Relaxed crystal structures

Sc2Sb (P4/nmm), relaxed in r2SCAN:
{"group": "P4/nmm", "origin": 2, "cell": {"a": 4.219, "c": 7.834}, "sites": [["Sc", "2a", 0.75, 0.25, 0], ["Sc", "2c", 0.25, 0.25, 0.3446], ["Sb", "2c", 0.25, 0.25, 0.7199]]}

SmFe2H6 (P6/mmm), relaxed in r2SCAN:
{"group": "P6/mmm", "cell": {"a": 4.372, "c": 4.421}, "sites": [["Sm", "1a", 0, 0, 0], ["Fe", "2d", "1/3", "2/3", 0.5], ["H", "6i", 0.5, 0, 0.2459]]}

SmFe2H6 (R3m), relaxed in r2SCAN:
{"group": "R3m", "cell": {"a": 5.677, "c": 14.859}, "sites": [["Sm", "3a", 0, 0, 0], ["Sm", "3a", 0, 0, 0.2378], ["Fe", "3a", 0, 0, 0.5992], ["Fe", "9b", 0.1669, 0.8331, 0.4393], ["H", "9b", 0.1546, 0.8454, 0.5562], ["H", "9b", 0.1797, 0.8203, 0.7883], ["H", "9b", 0.2006, 0.7994, 0.3263], ["H", "9b", 0.2095, 0.7905, 0.0506]]}

SmFe2H6 (R3m), no spin, relaxed in r2SCAN:
{"group": "R3m", "cell": {"a": 5.634, "c": 14.307}, "sites": [["Sm", "3a", 0, 0, 0], ["Sm", "3a", 0, 0, 0.2438], ["Fe", "3a", 0, 0, 0.6059], ["Fe", "9b", 0.1671, 0.8329, 0.4451], ["H", "9b", 0.1515, 0.8485, 0.5581], ["H", "9b", 0.1634, 0.8366, 0.7953], ["H", "9b", 0.1963, 0.8037, 0.3333], ["H", "9b", 0.2092, 0.7908, 0.0674]]}

MnPt4Cu3 (I4/mmm), relaxed in r2SCAN:
{"group": "I4/mmm", "cell": {"a": 3.916, "c": 14.359}, "sites": [["Mn", "2a", 0, 0, 0], ["Pt", "8g", 0, 0.5, 0.1262], ["Cu", "2b", 0, 0, 0.5], ["Cu", "4e", 0, 0, 0.2506]]}

MnPt4Cu3 (R-3m), relaxed in r2SCAN:
{"group": "R-3m", "cell": {"a": 5.498, "c": 12.796}, "sites": [["Mn", "3a", 0, 0, 0], ["Pt", "3b", 0, 0, 0.5], ["Cu", "9e", 0.5, 0, 0], ["Pt", "9d", 0.5, 0, 0.5]]}

Fe2CoSi (F-43m), relaxed in r2SCAN:
{"group": "F-43m", "cell": {"a": 5.566}, "sites": [["Fe", "4a", 0, 0, 0], ["Fe", "4c", 0.25, 0.25, 0.25], ["Co", "4b", 0.5, 0.5, 0.5], ["Si", "4d", 0.75, 0.75, 0.75]]}

Fe2CoSi (F-43m), relaxed in PBEsol:
{"group": "F-43m", "cell": {"a": 5.533}, "sites": [["Fe", "4a", 0, 0, 0], ["Fe", "4c", 0.25, 0.25, 0.25], ["Co", "4b", 0.5, 0.5, 0.5], ["Si", "4d", 0.75, 0.75, 0.75]]}

Zr3Fe4Ge4 (Immm), relaxed in r2SCAN:
{"group": "Immm", "cell": {"a": 3.975, "b": 6.632, "c": 13.093}, "sites": [["Zr", "2a", 0, 0, 0], ["Zr", "4j", 0.5, 0, 0.3731], ["Fe", "8l", 0, 0.3154, 0.3253], ["Ge", "4h", 0, 0.1986, 0.5], ["Ge", "4i", 0, 0, 0.2208]]}
